Relaxed structures: Fm-3m Au(100) on Fm-3m ZrC(100)

5 cells of Au(100) on 4 of ZrC(100), with [031] along [011]; the film is strained by +2.4% and +2.4% in the plane and −4.4% along its normal. The learned potential PET-MAD placed the film on the substrate, for up to three pairs of terminations. DFT then relaxed up to 6 Å on each side of the interface, with the rest of the substrate held and the rest of the film rigid, and the same atoms of each slab alone.

The interface (Au30C20Zr20), relaxed in r2SCAN+rVV10:
70
Lattice="6.6543 0 0 0 6.6543 0 0 0 35.84" pbc="T T F"
C 1.662 1.66 7.021
C 4.989 1.66 7.021
C 1.662 4.987 7.021
C 4.989 4.987 7.021
Zr 3.324 3.326 7.096
Zr 6.652 3.326 7.096
Zr 3.324 6.653 7.096
Zr 6.652 6.653 7.096
Zr 1.662 1.665 9.389
Zr 4.989 1.665 9.389
C 3.324 3.325 9.351
C 6.651 3.325 9.351
Zr 1.662 4.992 9.389
Zr 4.989 4.992 9.389
C 3.324 6.652 9.351
C 6.651 6.652 9.351
Zr 0 0 11.709
Zr 3.327 0 11.709
C 1.664 1.664 11.709
C 4.991 1.664 11.709
Zr 0 3.327 11.709
Zr 3.327 3.327 11.709
C 1.664 4.991 11.709
C 4.991 4.991 11.709
Zr 1.66 1.666 14.044
Zr 4.994 1.667 14.044
Zr 1.661 4.987 14.044
Zr 4.995 4.988 14.044
C 0 0 14.093
C 3.328 -0.001 14.064
C 0 3.327 14.092
C 3.328 3.327 14.093
Zr 0.001 -0.001 16.341
C 1.658 1.662 16.338
C 4.99 1.669 16.338
Zr 3.328 3.326 16.341
C 1.665 4.984 16.338
C 4.997 4.992 16.337
Zr 3.328 6.654 16.3
Zr 0 3.326 16.374
Au 4.856 1.442 18.469
Au 1.888 1.522 18.469
Au 4.774 5.124 18.468
Au 1.804 5.209 18.468
Au 0.006 3.322 19.395
Au 3.336 6.652 20.417
Au 5.934 1.175 20.955
Au 2.149 2.587 20.959
Au 4.524 4.06 20.96
Au 0.752 5.454 20.964
Au 1.371 0.686 22.898
Au 4.036 1.961 22.894
Au 0.011 3.316 22.857
Au 2.647 4.673 22.902
Au 5.313 5.952 22.899
Au 6.003 1.321 24.846
Au 2.01 2.652 24.846
Au 4.672 3.983 24.846
Au 0.679 5.314 24.846
Au 3.341 6.645 24.846
Au 1.345 0.654 26.832
Au 4.006 1.984 26.832
Au 0.014 3.315 26.832
Au 2.675 4.646 26.832
Au 5.337 5.977 26.832
Au 6.004 1.32 28.778
Au 2.011 2.651 28.778
Au 4.673 3.982 28.778
Au 0.68 5.313 28.778
Au 3.342 6.644 28.778

The strained slab of Fm-3m Au(100) alone (Au30), relaxed in r2SCAN+rVV10:
30
Lattice="6.6543 0 0 0 6.6543 0 0 0 23.04" pbc="T T F"
Au 1.352 0.656 6.6
Au 4.02 1.987 6.601
Au 0.024 3.316 6.599
Au 2.683 4.642 6.601
Au 5.352 5.975 6.601
Au 6.01 1.319 8.547
Au 2.018 2.648 8.548
Au 4.68 3.981 8.547
Au 0.688 5.311 8.547
Au 3.349 6.641 8.544
Au 1.352 0.653 10.532
Au 4.013 1.983 10.532
Au 0.02 3.315 10.533
Au 2.682 4.646 10.532
Au 5.343 5.976 10.532
Au 6.01 1.318 12.51
Au 2.017 2.648 12.51
Au 4.679 3.979 12.51
Au 0.686 5.31 12.51
Au 3.348 6.641 12.51
Au 1.351 0.65 14.495
Au 4.013 1.981 14.495
Au 0.02 3.312 14.495
Au 2.682 4.643 14.495
Au 5.344 5.973 14.495
Au 6.011 1.316 16.441
Au 2.018 2.647 16.441
Au 4.68 3.978 16.441
Au 0.687 5.309 16.441
Au 3.349 6.64 16.441
